Relaxed point defects in CdIn2SnAs4 (I-42m)

Each is one defect in a periodic cell, named by the atoms that it adds and removes. Nearby atoms may have rearranged, and its site needn't be the most stable one. Unless it was free, the lattice is the bulk crystal's, which may come from another functional.

Zn in place of one In atom (As24Cd6In11Sn6Zn, charge +1), relaxed in r2SCAN:
48
Lattice="3.0642 -9.1926 -6.0574 3.0642 9.1926 -6.0574 9.1926 -3.0642 6.0574" pbc="T T T"
Cd 6.125 0.034 -12.066
In 6.135 -3.031 -9.065
As 7.664 -4.587 -7.585
As 4.614 -1.457 -7.586
As 10.702 -1.483 -7.553
As 7.119 2.046 -7.499
As 5.16 4.002 -7.48
Sn 6.114 -6.074 -6.109
Cd 3.114 -3.06 -6.11
Cd 9.16 -3.045 -6.048
Sn 6.01 0.133 -6.022
Cd 3.124 3.016 -6.035
Sn 6.26 5.95 -6.021
As 7.66 -7.558 -4.588
As 4.61 -4.61 -4.591
As 10.754 -4.567 -4.566
As 7.599 -1.453 -4.609
As 13.766 -1.471 -4.567
As 10.652 1.432 -4.629
As 4.62 7.564 -4.635
As 4.505 1.473 -4.388
As 7.747 4.576 -4.397
Zn 3.065 -6.087 -3.535
In 6.253 -9.277 -3.252
In 6.108 -3.044 -3.077
In 9.222 -6.075 -3.029
In 12.26 -3.013 -3.034
In 9.138 -0.041 -3.001
In 6.118 3.036 -2.991
In 2.995 -0.079 -2.899
As 10.742 -7.648 -1.559
As 7.664 -4.559 -1.534
As 4.585 -1.611 -1.463
As 10.704 -1.546 -1.482
As 7.657 1.523 -1.47
As 1.512 1.558 -1.481
As 10.748 4.561 -1.442
Sn 9.235 -9.179 -0.059
Cd 6.073 -6.081 -0.045
Sn 9.178 -3.076 0.013
Cd 6.111 -0.035 0.018
Sn 9.178 3.049 0.023
As 10.731 -4.634 1.506
As 7.692 -1.542 1.529
As 10.772 1.565 1.474
In 8.964 -6.052 2.813
In 9.245 0.019 2.994
In 6.178 -3.025 3.091

Zn in place of one In atom (As64Cd16In31Sn16Zn, charge -1), relaxed in r2SCAN:
128
Lattice="0 -12.2567 -12.1149 -12.2567 0 -12.1149 12.2567 0 -12.1149" pbc="T T T"
In 3.022 -12.211 -33.286
As 1.416 -10.649 -31.891
Sn 0.025 -12.221 -30.333
Cd 3.021 -9.233 -30.335
As -1.518 -10.745 -28.797
As 4.604 -10.73 -28.793
As 1.521 -7.646 -28.798
In -3.057 -12.251 -27.268
In 0.002 -9.194 -27.281
In 6.132 -9.199 -27.255
In 3.057 -6.136 -27.27
As -4.582 -10.715 -25.739
As 1.542 -10.711 -25.744
As 7.688 -10.704 -25.723
As -1.539 -7.677 -25.745
As 4.582 -7.673 -25.741
As 1.546 -4.585 -25.742
Cd -6.134 -12.254 -24.222
Cd 12.221 -12.211 -24.167
Sn -3.065 -9.191 -24.239
Sn 3.068 -9.198 -24.238
Sn 9.236 -9.219 -24.191
Cd 0 -6.128 -24.228
Cd 6.132 -6.134 -24.223
As -7.687 -10.714 -22.727
As -1.549 -10.709 -22.723
As 4.585 -10.707 -22.718
As -4.584 -7.682 -22.721
As 1.551 -7.68 -22.724
As 7.688 -7.675 -22.728
As -1.544 -4.577 -22.72
As 4.582 -4.579 -22.724
As 1.553 -1.541 -22.723
As 10.79 -10.612 -22.618
In 9.243 -12.223 -21.222
In -6.149 -9.195 -21.203
In 0.001 -9.193 -21.2
In 6.151 -9.194 -21.201
In 9.235 -6.18 -21.173
In -3.067 -6.127 -21.203
In 3.07 -6.13 -21.199
In 6.13 -3.066 -21.196
In 0.002 -3.05 -21.198
As 10.842 -7.74 -19.777
As -4.616 -10.736 -19.681
As 1.521 -10.74 -19.678
As 7.663 -10.743 -19.677
As 4.618 -7.652 -19.68
As -7.662 -7.646 -19.68
As -1.521 -7.647 -19.679
As -4.612 -4.614 -19.676
As 1.522 -4.609 -19.681
As 7.664 -4.625 -19.694
As -1.523 -1.519 -19.668
As 4.597 -1.507 -19.693
Sn 6.138 -12.254 -18.178
Cd -3.068 -9.195 -18.164
Cd 3.068 -9.192 -18.163
Cd 9.241 -9.157 -18.219
Sn 12.237 -6.17 -18.222
Sn -6.139 -6.136 -18.181
Sn 0.004 -6.129 -18.174
Sn 6.141 -6.129 -18.176
Cd -9.194 -3.067 -18.168
Cd -3.064 -3.066 -18.165
Cd 3.067 -3.057 -18.166
Cd 9.193 -3.074 -18.167
Sn 6.122 -0.004 -18.176
As -1.515 -10.74 -16.659
As 4.615 -10.745 -16.663
As 7.658 -7.658 -16.675
As -4.615 -7.643 -16.663
As 1.516 -7.647 -16.656
As -7.644 -4.615 -16.665
As -1.517 -4.62 -16.661
As 4.614 -4.618 -16.665
As 10.754 -4.63 -16.679
As -4.612 -1.518 -16.662
As 1.51 -1.503 -16.674
As 7.649 -1.514 -16.663
In 9.194 -6.128 -15.151
In 3.068 0 -15.151
In 3.06 -12.251 -15.133
In 0 -9.194 -15.123
In 6.128 -9.189 -15.141
In -3.061 -6.138 -15.132
In 3.066 -6.128 -15.132
In -6.129 -3.067 -15.144
In 0.005 -3.064 -15.145
In 6.13 -3.065 -15.142
In 12.252 -3.066 -15.145
In 9.195 -0.001 -15.13
As 1.542 -10.718 -13.606
As -1.542 -7.67 -13.605
As 4.574 -7.683 -13.609
As -4.585 -4.584 -13.623
As 1.533 -4.593 -13.609
As 7.676 -4.584 -13.619
As -7.672 -1.548 -13.624
As -1.545 -1.546 -13.626
As 4.587 -1.542 -13.62
As 10.729 -1.535 -13.607
Sn 3.025 -9.171 -12.08
Cd 0.039 -6.172 -12.056
Cd 6.121 -6.127 -12.108
Sn -9.197 -3.061 -12.118
Sn -3.059 -3.072 -12.118
Sn 3.068 -3.071 -12.121
Sn 9.196 -3.057 -12.118
Cd 0.001 -0.002 -12.113
Cd 6.141 0 -12.105
As -1.551 -4.591 -10.609
As 4.568 -4.589 -10.595
As -4.58 -1.552 -10.611
As 1.546 -1.556 -10.607
As 7.693 -1.542 -10.594
As 1.47 -7.775 -10.509
Zn 0.001 -9.192 -9.088
In 3.016 -6.164 -9.111
In -0.001 -3.08 -9.083
In 6.129 -3.065 -9.087
In -3.07 -0.002 -9.085
In 3.066 -0.005 -9.088
As 1.525 -4.612 -7.558
As -1.521 -1.522 -7.567
As 4.612 -1.518 -7.562
Sn -0.002 -0.003 -6.058
As 1.519 -1.514 -4.547

Zn in place of one In atom (As24Cd6In11Sn6Zn, charge -1), relaxed in HSE06:
48
Lattice="3.0642 -9.1926 -6.0574 3.0642 9.1926 -6.0574 9.1926 -3.0642 6.0574" pbc="T T T"
In 6.128 -3.054 -9.088
In 9.17 0.029 -9.055
Zn 6.13 3.063 -9.078
As 7.551 1.574 -7.661
As 4.706 4.543 -7.665
As 7.629 -4.619 -7.557
As 4.612 -1.521 -7.552
As 10.756 -1.505 -7.565
Cd 9.198 -3.062 -6.061
Sn 6.151 0.027 -6.085
Cd 9.156 3.018 -6.11
Cd 3.108 3.102 -6.11
Sn 6.098 6.1 -6.086
Sn 6.094 -6.106 -6.021
Cd 3.104 -3.104 -6.016
Cd 15.286 -3.027 -6.01
Sn 12.291 -0.025 -6.018
As 7.639 -7.641 -4.554
As 7.626 -1.517 -4.559
As 4.612 1.513 -4.562
As 10.741 1.517 -4.565
As 7.637 4.603 -4.569
As 4.626 7.641 -4.556
As 4.538 -4.709 -4.46
As 10.758 -4.606 -4.54
As 13.849 -1.425 -4.455
In 6.085 -3.09 -3.062
In 9.192 -6.128 -3.024
In 12.304 -3.038 -3.043
In 3.061 0 -3.032
In 9.198 -0.009 -3.041
In 12.281 3.029 -3.004
In 6.118 3.065 -3.029
In 9.185 6.116 -3.036
As 10.709 -7.679 -1.499
As 7.668 -4.573 -1.518
As 4.573 -1.559 -1.512
As 10.714 -1.555 -1.513
As 1.551 1.545 -1.5
As 7.685 1.55 -1.515
As 10.72 4.579 -1.505
Sn 9.194 -3.068 -0.003
Cd 6.122 -0.001 -0.005
Sn 9.196 3.07 0.005
As 10.703 -4.589 1.503
As 7.683 -1.552 1.507
As 10.717 1.543 1.495
In 9.198 0.002 3.039

Zn in place of one In atom (As24Cd6In11Sn6Zn, atomic moments summing to 0.6 μB), relaxed in HSE06:
48
Lattice="3.0642 -9.1926 -6.0574 3.0642 9.1926 -6.0574 9.1926 -3.0642 6.0574" pbc="T T T"
In 6.126 -3.055 -9.092
In 9.172 0.027 -9.067
As 7.559 1.583 -7.653
As 4.7 4.536 -7.66
As 7.634 -4.612 -7.554
As 10.748 -1.513 -7.561
As 4.605 -1.527 -7.546
Cd 9.196 -3.062 -6.056
Sn 6.146 0.031 -6.099
Cd 9.159 3.023 -6.103
Cd 3.108 3.104 -6.103
Sn 6.104 6.101 -6.1
Sn 6.096 -6.105 -6.04
Cd 3.107 -3.108 -6.01
Cd 15.284 -3.026 -6.001
Sn 12.292 -0.025 -6.039
As 7.622 -1.512 -4.557
As 4.61 1.509 -4.556
As 10.745 1.51 -4.559
As 7.634 4.606 -4.561
As 7.635 -7.636 -4.548
As 10.761 -4.608 -4.538
As 4.625 7.636 -4.55
As 4.546 -4.716 -4.45
As 13.841 -1.42 -4.445
In 6.089 -3.086 -3.068
Zn 3.069 -6.13 -3.03
In 9.195 -6.126 -3.031
In 12.3 -3.039 -3.046
In 3.06 -0.002 -3.036
In 9.195 -0.01 -3.045
In 12.279 3.032 -3.013
In 6.117 3.063 -3.034
In 9.188 6.117 -3.042
As 10.717 -7.673 -1.496
As 7.664 -4.579 -1.514
As 4.58 -1.552 -1.506
As 10.719 -1.548 -1.507
As 1.543 1.537 -1.494
As 7.677 1.545 -1.511
As 10.725 4.585 -1.497
Sn 9.195 -3.068 -0.017
Cd 6.125 -0.001 0
Sn 9.196 3.069 -0.009
As 10.701 -4.588 1.508
As 7.686 -1.555 1.512
As 10.713 1.546 1.498
In 9.201 0 3.032

Zn in place of one In atom (As24Cd6In11Sn6Zn, charge +1), loosely relaxed in HSE06:
48
Lattice="3.0642 -9.1926 -6.0574 3.0642 9.1926 -6.0574 9.1926 -3.0642 6.0574" pbc="T T T"
In 6.137 -3.031 -9.058
As 7.657 -4.597 -7.587
As 4.627 -1.444 -7.578
As 10.718 -1.482 -7.541
As 7.057 2.099 -7.409
As 5.217 3.931 -7.408
Sn 6.107 -6.072 -6.107
Cd 3.112 -3.059 -6.117
Cd 3.079 -9.158 -6.019
Cd 9.143 -3.046 -6.045
Sn 6.004 0.134 -5.986
Cd 3.113 2.999 -6.003
Sn 6.27 5.919 -6.011
As 4.631 7.535 -4.655
As 7.675 -7.548 -4.607
As 4.621 -4.595 -4.6
As 10.749 -4.571 -4.566
As 13.754 -1.495 -4.58
As 7.595 -1.449 -4.597
As 10.646 1.424 -4.645
As 4.496 1.459 -4.358
As 7.765 4.59 -4.37
Zn 3.077 -6.107 -3.538
In 6.367 -9.381 -3.353
In 6.111 -3.046 -3.071
In 9.219 -6.073 -3.02
In 12.261 -3.022 -3.035
In 9.136 -0.029 -2.999
In 6.12 3.041 -2.996
In 2.98 -0.089 -2.888
As 10.736 -7.653 -1.562
As 7.667 -4.553 -1.53
As 4.569 -1.629 -1.461
As 10.709 -1.531 -1.502
As 7.665 1.536 -1.48
As 1.513 1.57 -1.488
As 10.736 4.564 -1.437
Sn 9.249 -9.174 -0.053
Cd 6.074 -6.071 -0.028
Sn 9.185 -3.049 -0.011
Cd 6.119 -0.036 -0.003
Sn 9.17 3.047 0.026
As 10.712 -4.609 1.481
As 7.691 -1.543 1.521
As 10.765 1.574 1.479
In 8.852 -5.947 2.713
In 9.234 0.02 2.987
In 6.188 -3.013 3.116
